Relaxed structures: R-3m Bi4Se3(0001) on P-3m1 MgCl2(0001)

3 cells of Bi4Se3(0001) on 4 of MgCl2(0001), with [1-100] along [11-20]; the film is strained by −2.4% and −2.4% in the plane and +4.2% along its normal. The learned potential PET-MAD placed the film on the substrate, for up to three pairs of terminations. DFT then relaxed up to 6 Å on each side of the interface, with the rest of the substrate held and the rest of the film rigid, and the same atoms of each slab alone.

The interface (12 Bi, 32 Cl, 16 Mg and 9 Se atoms), relaxed in r2SCAN+rVV10:
69
Lattice="7.2295 0 0 -3.6148 6.261 0 0 0 50.4" pbc="T T F"
Cl 1.804 1.04 7.615
Cl 5.419 1.04 7.615
Cl -0.004 4.17 7.615
Cl 3.611 4.17 7.615
Mg 1.801 3.126 8.993
Mg 5.416 3.126 8.993
Mg -0.007 6.256 8.993
Mg 3.608 6.256 8.993
Cl -0.005 2.082 10.358
Cl 3.61 2.082 10.358
Cl -1.812 5.213 10.358
Cl 1.802 5.213 10.358
Cl 1.807 1.044 13.451
Cl 5.422 1.044 13.451
Cl 0 4.174 13.451
Cl 3.615 4.174 13.451
Mg 0 0 14.818
Mg 3.615 0 14.818
Mg -1.807 3.13 14.818
Mg 1.807 3.13 14.818
Cl 0 2.087 16.184
Cl 3.615 2.087 16.184
Cl -1.807 5.218 16.184
Cl 1.807 5.218 16.184
Cl 1.807 1.044 19.296
Cl 5.422 1.044 19.296
Cl 0 4.174 19.296
Cl 3.615 4.174 19.296
Mg 0 0 20.662
Mg 3.615 0 20.662
Mg -1.807 3.13 20.662
Mg 1.807 3.13 20.662
Cl 0 2.087 22.028
Cl 3.615 2.087 22.028
Cl -1.807 5.218 22.028
Cl 1.807 5.218 22.028
Cl 1.806 1.046 25.088
Cl 5.42 1.046 25.089
Cl -0.002 4.186 25.083
Cl 3.612 4.182 25.085
Mg 1.808 3.139 26.449
Mg -0.002 0.01 26.461
Mg -1.812 3.139 26.45
Mg -0.002 6.26 26.463
Cl -0.001 2.111 27.815
Cl 3.614 2.081 27.819
Cl -1.82 5.222 27.836
Cl 1.813 5.222 27.836
Bi -0.025 1.121 31.44
Bi 3.594 3.265 31.434
Bi -0.052 5.328 31.418
Bi 4.787 1.162 33.195
Bi 1.175 3.256 33.189
Bi -2.423 5.336 33.242
Se 2.376 1.152 35.904
Se -1.238 3.233 35.905
Se 2.374 5.323 35.903
Bi -0.034 1.151 37.469
Bi 3.581 3.238 37.469
Bi -0.034 5.325 37.469
Se 4.788 1.151 39.337
Se 1.173 3.238 39.337
Se -2.442 5.325 39.337
Bi 2.379 1.15 41.282
Bi -1.235 3.237 41.282
Bi 2.379 5.324 41.282
Se -0.031 1.148 42.804
Se 3.583 3.235 42.804
Se -0.031 5.322 42.804

The strained slab of R-3m Bi4Se3(0001) alone (12 Bi and 9 Se atoms), relaxed in r2SCAN+rVV10:
21
Lattice="7.2295 0 0 -3.6148 6.261 0 0 0 25.6" pbc="T T F"
Bi -0.038 1.146 7.099
Bi 3.577 3.233 7.1
Bi -0.038 5.32 7.099
Bi 4.79 1.16 8.877
Bi 1.175 3.247 8.877
Bi -2.439 5.334 8.876
Se 2.377 1.152 11.624
Se -1.237 3.239 11.624
Se 2.377 5.326 11.624
Bi -0.032 1.155 13.188
Bi 3.583 3.242 13.188
Bi -0.032 5.329 13.188
Se 4.791 1.154 15.056
Se 1.176 3.241 15.056
Se -2.439 5.328 15.056
Bi 2.382 1.154 17.001
Bi -1.233 3.241 17.001
Bi 2.382 5.328 17.001
Se -0.029 1.151 18.522
Se 3.586 3.238 18.522
Se -0.029 5.325 18.522

The interface (12 Bi, 32 Cl, 16 Mg and 9 Se atoms), relaxed in r2SCAN+rVV10:
69
Lattice="7.2295 0 0 -3.6148 6.261 0 0 0 50.4" pbc="T T F"
Cl 1.804 1.04 7.693
Cl 5.419 1.04 7.693
Cl -0.004 4.17 7.693
Cl 3.611 4.17 7.693
Mg 1.801 3.126 9.071
Mg 5.416 3.126 9.071
Mg -0.007 6.256 9.071
Mg 3.608 6.256 9.071
Cl -0.005 2.082 10.436
Cl 3.61 2.082 10.436
Cl -1.812 5.213 10.436
Cl 1.802 5.213 10.436
Cl 1.807 1.044 13.53
Cl 5.422 1.044 13.53
Cl 0 4.174 13.53
Cl 3.615 4.174 13.53
Mg 0 0 14.895
Mg 3.615 0 14.895
Mg -1.807 3.13 14.895
Mg 1.807 3.13 14.895
Cl 0 2.087 16.262
Cl 3.615 2.087 16.262
Cl -1.807 5.218 16.262
Cl 1.807 5.218 16.262
Cl 1.807 1.044 19.374
Cl 5.422 1.044 19.374
Cl 0 4.174 19.374
Cl 3.615 4.174 19.374
Mg 0 0 20.74
Mg 3.615 0 20.74
Mg -1.807 3.13 20.74
Mg 1.807 3.13 20.74
Cl 0 2.087 22.106
Cl 3.615 2.087 22.106
Cl -1.807 5.218 22.106
Cl 1.807 5.218 22.106
Cl 1.793 1.047 25.17
Cl 5.397 1.044 25.168
Cl -0.017 4.179 25.172
Cl 3.598 4.173 25.168
Mg 3.602 0.004 26.55
Mg 7.212 0.001 26.533
Mg 1.788 3.129 26.542
Mg 5.397 3.136 26.54
Cl -0.037 2.087 27.892
Cl 3.593 2.091 27.925
Cl -1.818 5.232 27.909
Cl 1.802 5.208 27.911
Se 4.455 0.041 31.281
Se 0.864 2.125 31.297
Se 4.454 4.206 31.281
Bi 2.057 0.038 32.807
Bi 5.666 2.128 32.801
Bi 2.056 4.217 32.809
Se 6.872 0.042 34.737
Se 3.26 2.124 34.729
Se -0.358 4.209 34.737
Bi 4.464 0.038 36.618
Bi 0.849 2.125 36.618
Bi 4.464 4.212 36.618
Se 2.054 0.038 38.169
Se 5.669 2.125 38.169
Se 2.054 4.212 38.169
Bi 6.86 0.049 40.923
Bi 3.246 2.136 40.923
Bi -0.369 4.223 40.923
Bi 4.452 0.05 42.725
Bi 0.837 2.137 42.725
Bi 4.452 4.224 42.725

The strained slab of R-3m Bi4Se3(0001) alone (12 Bi and 9 Se atoms), relaxed in r2SCAN+rVV10:
21
Lattice="7.2295 0 0 -3.6148 6.261 0 0 0 25.6" pbc="T T F"
Se 4.466 0.039 7.078
Se 0.85 2.128 7.077
Se 4.462 4.213 7.08
Bi 2.055 0.039 8.598
Bi 5.672 2.127 8.598
Bi 2.055 4.213 8.6
Se 6.874 0.035 10.543
Se 3.259 2.121 10.544
Se -0.356 4.208 10.544
Bi 4.461 0.03 12.416
Bi 0.846 2.117 12.416
Bi 4.461 4.204 12.416
Se 2.051 0.03 13.967
Se 5.666 2.117 13.967
Se 2.051 4.204 13.967
Bi 6.858 0.041 16.721
Bi 3.243 2.128 16.721
Bi -0.372 4.215 16.721
Bi 4.449 0.042 18.523
Bi 0.834 2.129 18.523
Bi 4.449 4.216 18.523
